Relaxed surfaces of Sm3Pd4As4 (Immm)

Miller indices refer to the conventional cell with roughly a = 4.3 Å, b = 7.1 Å, c = 14.2 Å. A slab's termination, or an adsorbate's site, needn't be the most stable one. Unless it was free, the lattice is the bulk crystal's, which may come from another functional.

A (121) slab with H added as an adsorbate (16 As, 1 H, 16 Pd and 12 Sm atoms), relaxed in RPBE with the first 22 atoms held:
45
Lattice="8.2954 0 0 -2.9248 9.8536 0 0 0 25.093" pbc="T T F"
As 5.72 1.637 6.597
As 1.73 2.971 6.839
Pd 2.277 9.033 6.78
Sm 1.069 5.859 7.045
As 3.9 7.198 7.181
Pd -0.717 3.302 7.27
Sm 0.112 0.229 7.353
Sm 4.353 4.135 7.542
Pd -1.949 6.716 7.554
As -0.169 8.51 7.725
Pd 3.365 1.214 7.864
Pd 5.94 2.028 9.205
As 6.805 4.677 9.267
As 2.737 5.888 9.597
Sm 2.256 8.971 9.647
Pd 0.275 6.564 9.826
Sm 1.163 3.19 9.887
As 7.991 0.603 10.145
Pd -0.75 9.485 10.09
Sm 5.402 7.253 10.305
As 3.746 1.706 10.491
Pd 4.437 4.275 10.677
Pd -1.052 5.11 11.891
As -0.416 7.68 12.129
Sm 6.219 2.136 12.327
As 3.637 8.803 12.445
Pd 1.16 9.774 12.502
Sm 2.203 6.206 12.728
Pd 3.117 2.841 12.826
Sm 1.085 0.423 12.945
As 0.63 3.516 13.005
As 4.89 4.779 13.202
Pd 5.626 7.308 13.412
Pd -0.025 8.229 14.738
As 3.559 0.941 14.845
Sm -0.997 5.292 15.053
Pd 5.219 2.913 15.196
Sm 3.229 9.131 15.25
As -0.602 2.233 15.291
Pd 4.239 5.88 15.504
Sm 2.238 3.544 15.627
As 1.693 6.457 15.712
Pd 1.045 0.442 15.792
As 5.942 7.839 15.948
H 4.539 4.256 16.278

A (121) slab with H added as an adsorbate (16 As, 1 H, 16 Pd and 12 Sm atoms), relaxed in RPBE with the first 22 atoms held:
45
Lattice="8.2954 0 0 -2.9248 9.8536 0 0 0 25.093" pbc="T T F"
As 5.72 1.637 6.597
As 1.73 2.971 6.839
Pd 2.277 9.033 6.78
Sm 1.069 5.859 7.045
As 3.9 7.198 7.181
Pd -0.717 3.302 7.27
Sm 0.112 0.229 7.353
Sm 4.353 4.135 7.542
Pd -1.949 6.716 7.554
As -0.169 8.51 7.725
Pd 3.365 1.214 7.864
Pd 5.94 2.028 9.205
As 6.805 4.677 9.267
As 2.737 5.888 9.597
Sm 2.256 8.971 9.647
Pd 0.275 6.564 9.826
Sm 1.163 3.19 9.887
As 7.991 0.603 10.145
Pd -0.75 9.485 10.09
Sm 5.402 7.253 10.305
As 3.746 1.706 10.491
Pd 4.437 4.275 10.677
Pd -1.104 5.106 11.889
As -0.431 7.676 12.1
Sm 6.218 2.141 12.29
As 3.622 8.794 12.483
Pd 1.137 9.751 12.533
Sm 2.144 6.16 12.689
Pd 3.109 2.797 12.787
Sm 1.066 0.413 12.934
As 0.594 3.457 12.995
As 4.834 4.685 13.307
Pd 5.681 7.334 13.389
Pd -0.12 8.162 14.776
As 3.415 0.839 14.891
Sm -1.038 5.145 15.041
Pd 5.292 2.557 15.07
Pd 4.001 6.033 15.277
Sm 3.155 9.095 15.287
Sm 2.148 3.463 15.55
As 1.565 6.392 15.738
Pd 0.924 0.295 15.782
As 5.875 7.653 15.996
As 7.605 2.214 16.136
H 7.236 2.084 17.636

A (121) slab with O added as an adsorbate (16 As, 1 O, 16 Pd and 12 Sm atoms), relaxed in RPBE with the first 22 atoms held:
45
Lattice="8.2954 0 0 -2.9248 9.8536 0 0 0 25.093" pbc="T T F"
As 5.72 1.637 6.597
As 1.73 2.971 6.839
Pd 2.277 9.033 6.78
Sm 1.069 5.859 7.045
As 3.9 7.198 7.181
Pd -0.717 3.302 7.27
Sm 0.112 0.229 7.353
Sm 4.353 4.135 7.542
Pd -1.949 6.716 7.554
As -0.169 8.51 7.725
Pd 3.365 1.214 7.864
Pd 5.94 2.028 9.205
As 6.805 4.677 9.267
As 2.737 5.888 9.597
Sm 2.256 8.971 9.647
Pd 0.275 6.564 9.826
Sm 1.163 3.19 9.887
As 7.991 0.603 10.145
Pd -0.75 9.485 10.09
Sm 5.402 7.253 10.305
As 3.746 1.706 10.491
Pd 4.437 4.275 10.677
Pd -1.125 5.102 11.899
As -0.423 7.683 12.094
Sm 6.255 2.13 12.287
As 3.623 8.799 12.471
Pd 1.132 9.755 12.518
Sm 2.152 6.168 12.684
Pd 3.148 2.785 12.841
Sm 1.048 0.434 12.924
As 0.625 3.486 12.995
As 4.888 4.681 13.296
Pd 5.688 7.316 13.348
Pd -0.16 8.19 14.733
As 3.383 0.883 14.859
Pd 5.311 2.592 15.03
Sm -0.994 5.12 15.173
Pd 4.073 5.958 15.27
Sm 3.122 9.059 15.285
Sm 2.07 3.516 15.663
As 1.629 6.496 15.662
Pd 0.906 0.351 15.782
As 5.85 7.692 15.938
As 7.377 1.939 16.222
O -0.008 3.563 16.568

A (121) slab (16 As, 16 Pd and 12 Sm atoms), relaxed in RPBE with the first 22 atoms held:
44
Lattice="8.2954 0 0 -2.9248 9.8536 0 0 0 25.093" pbc="T T F"
As 5.72 1.637 6.597
As 1.73 2.971 6.839
Pd 2.277 9.033 6.78
Sm 1.069 5.859 7.045
As 3.9 7.198 7.181
Pd -0.717 3.302 7.27
Sm 0.112 0.229 7.353
Sm 4.353 4.135 7.542
Pd -1.949 6.716 7.554
As -0.169 8.51 7.725
Pd 3.365 1.214 7.864
Pd 5.94 2.028 9.205
As 6.805 4.677 9.267
As 2.737 5.888 9.597
Sm 2.256 8.971 9.647
Pd 0.275 6.564 9.826
Sm 1.163 3.19 9.887
As 7.991 0.603 10.145
Pd -0.75 9.485 10.09
Sm 5.402 7.253 10.305
As 3.746 1.706 10.491
Pd 4.437 4.275 10.677
Pd -1.115 5.133 11.919
As -0.413 7.699 12.104
Sm 6.232 2.151 12.289
As 3.642 8.801 12.436
Pd 1.163 9.775 12.506
Sm 2.17 6.215 12.706
Pd 3.069 2.83 12.777
Sm 1.076 0.434 12.945
As 0.605 3.527 12.982
As 4.818 4.731 13.326
Pd 5.69 7.383 13.396
Pd -0.026 8.183 14.732
As 3.498 0.891 14.873
Pd 5.27 2.696 15.034
Sm -1.023 5.267 15.051
Sm 3.229 9.191 15.225
Pd 4.048 6.116 15.327
As -0.574 2.192 15.395
Sm 2.259 3.542 15.551
Pd 1.057 0.364 15.816
As 1.6 6.423 15.753
As 5.913 7.765 16.004

A (121) slab with O2H added as an adsorbate (16 As, 1 H, 2 O, 16 Pd and 12 Sm atoms), relaxed in RPBE with the first 22 atoms held:
47
Lattice="8.2954 0 0 -2.9248 9.8536 0 0 0 25.093" pbc="T T F"
As 5.72 1.637 6.597
As 1.73 2.971 6.839
Pd 2.277 9.033 6.78
Sm 1.069 5.859 7.045
As 3.9 7.198 7.181
Pd -0.717 3.302 7.27
Sm 0.112 0.229 7.353
Sm 4.353 4.135 7.542
Pd -1.949 6.716 7.554
As -0.169 8.51 7.725
Pd 3.365 1.214 7.864
Pd 5.94 2.028 9.205
As 6.805 4.677 9.267
As 2.737 5.888 9.597
Sm 2.256 8.971 9.647
Pd 0.275 6.564 9.826
Sm 1.163 3.19 9.887
As 7.991 0.603 10.145
Pd -0.75 9.485 10.09
Sm 5.402 7.253 10.305
As 3.746 1.706 10.491
Pd 4.437 4.275 10.677
Pd -1.062 5.12 11.958
As -0.387 7.707 12.085
Sm 6.244 2.138 12.26
As 3.637 8.767 12.413
Pd 1.157 9.815 12.505
Sm 2.178 6.195 12.704
Pd 3.099 2.84 12.834
Sm 1.067 0.435 12.917
As 0.641 3.541 13.066
As 4.927 4.775 13.26
Pd 5.736 7.358 13.378
Pd -0.096 8.259 14.706
As 3.476 0.956 14.875
Pd 5.195 2.799 15
As 7.619 2.055 15.069
Sm 3.21 9.166 15.193
Sm -0.954 5.243 15.324
Pd 4.129 5.968 15.301
As 1.701 6.624 15.617
Pd 1.047 0.405 15.788
Sm 2.092 3.56 15.867
As 5.888 7.781 15.963
O 0.22 4.025 17.106
H 1.342 5.538 17.721
O 1.291 4.586 18.023

A (121) slab with O2H added as an adsorbate (16 As, 1 H, 2 O, 16 Pd and 12 Sm atoms), relaxed in RPBE with the first 22 atoms held:
47
Lattice="8.2954 0 0 -2.9248 9.8536 0 0 0 25.093" pbc="T T F"
As 5.72 1.637 6.597
As 1.73 2.971 6.839
Pd 2.277 9.033 6.78
Sm 1.069 5.859 7.045
As 3.9 7.198 7.181
Pd -0.717 3.302 7.27
Sm 0.112 0.229 7.353
Sm 4.353 4.135 7.542
Pd -1.949 6.716 7.554
As -0.169 8.51 7.725
Pd 3.365 1.214 7.864
Pd 5.94 2.028 9.205
As 6.805 4.677 9.267
As 2.737 5.888 9.597
Sm 2.256 8.971 9.647
Pd 0.275 6.564 9.826
Sm 1.163 3.19 9.887
As 7.991 0.603 10.145
Pd -0.75 9.485 10.09
Sm 5.402 7.253 10.305
As 3.746 1.706 10.491
Pd 4.437 4.275 10.677
Pd -1.07 5.12 11.933
As -0.394 7.704 12.085
Sm 6.244 2.153 12.272
As 3.63 8.789 12.439
Pd 1.152 9.801 12.488
Sm 2.168 6.189 12.726
Pd 3.089 2.821 12.807
Sm 1.067 0.433 12.932
As 0.629 3.508 13.059
As 4.851 4.761 13.284
Pd 5.731 7.373 13.368
Pd -0.045 8.228 14.712
As 3.486 0.941 14.828
Pd 5.27 2.714 14.972
Sm -1.005 5.3 15.074
Sm 3.199 9.174 15.226
As -0.559 2.218 15.253
Pd 4.064 6.134 15.273
As 1.621 6.502 15.728
Pd 1.064 0.387 15.778
Sm 2.278 3.547 15.987
As 5.899 7.792 15.978
O 1.779 3.11 18.091
O 3.085 3.831 18.252
H 2.796 4.667 18.671

A (121) slab with OH added as an adsorbate (16 As, 1 H, 1 O, 16 Pd and 12 Sm atoms), relaxed in RPBE with the first 22 atoms held:
46
Lattice="8.2954 0 0 -2.9248 9.8536 0 0 0 25.093" pbc="T T F"
As 5.72 1.637 6.597
As 1.73 2.971 6.839
Pd 2.277 9.033 6.78
Sm 1.069 5.859 7.045
As 3.9 7.198 7.181
Pd -0.717 3.302 7.27
Sm 0.112 0.229 7.353
Sm 4.353 4.135 7.542
Pd -1.949 6.716 7.554
As -0.169 8.51 7.725
Pd 3.365 1.214 7.864
Pd 5.94 2.028 9.205
As 6.805 4.677 9.267
As 2.737 5.888 9.597
Sm 2.256 8.971 9.647
Pd 0.275 6.564 9.826
Sm 1.163 3.19 9.887
As 7.991 0.603 10.145
Pd -0.75 9.485 10.09
Sm 5.402 7.253 10.305
As 3.746 1.706 10.491
Pd 4.437 4.275 10.677
Pd -1.06 5.118 11.929
As -0.393 7.701 12.088
Sm 6.246 2.148 12.278
As 3.63 8.791 12.442
Pd 1.149 9.8 12.489
Sm 2.173 6.184 12.721
Pd 3.098 2.827 12.821
Sm 1.075 0.437 12.93
As 0.631 3.5 13.057
As 4.868 4.756 13.271
Pd 5.726 7.378 13.368
Pd -0.048 8.228 14.714
As 3.499 0.939 14.83
Pd 5.281 2.721 14.98
Sm -0.993 5.303 15.06
Sm 3.198 9.151 15.236
As -0.54 2.241 15.287
Pd 4.071 6.087 15.266
As 1.632 6.5 15.724
Pd 1.066 0.385 15.772
Sm 2.303 3.532 16.04
As 5.892 7.782 15.974
O 2.596 3.278 18.081
H 2.764 3.165 19.023

A (121) slab with OH added as an adsorbate (16 As, 1 H, 1 O, 16 Pd and 12 Sm atoms), relaxed in RPBE with the first 22 atoms held:
46
Lattice="8.2954 0 0 -2.9248 9.8536 0 0 0 25.093" pbc="T T F"
As 5.72 1.637 6.597
As 1.73 2.971 6.839
Pd 2.277 9.033 6.78
Sm 1.069 5.859 7.045
As 3.9 7.198 7.181
Pd -0.717 3.302 7.27
Sm 0.112 0.229 7.353
Sm 4.353 4.135 7.542
Pd -1.949 6.716 7.554
As -0.169 8.51 7.725
Pd 3.365 1.214 7.864
Pd 5.94 2.028 9.205
As 6.805 4.677 9.267
As 2.737 5.888 9.597
Sm 2.256 8.971 9.647
Pd 0.275 6.564 9.826
Sm 1.163 3.19 9.887
As 7.991 0.603 10.145
Pd -0.75 9.485 10.09
Sm 5.402 7.253 10.305
As 3.746 1.706 10.491
Pd 4.437 4.275 10.677
Pd -1.024 5.101 11.94
As -0.427 7.69 12.086
Sm 6.2 2.166 12.371
As 3.681 8.825 12.409
Pd 1.181 9.711 12.427
Sm 2.169 6.231 12.731
Pd 3.064 2.891 12.774
Sm 1.115 0.456 12.908
As 0.599 3.503 13.116
As 4.859 4.84 13.2
Pd 5.71 7.373 13.426
As 3.547 0.94 14.707
Pd 0.013 8.218 14.705
Sm 3.259 9.157 15.208
Pd 5.622 2.192 15.281
Sm -1.285 5.166 15.283
Pd 3.988 6.434 15.369
As -0.193 2.378 15.457
Sm 2.736 3.721 15.615
As 1.502 6.407 15.743
Pd 1.227 0.417 15.786
As -2.242 7.872 16.052
O 4.917 4.294 16.58
H 4.998 4.391 17.545
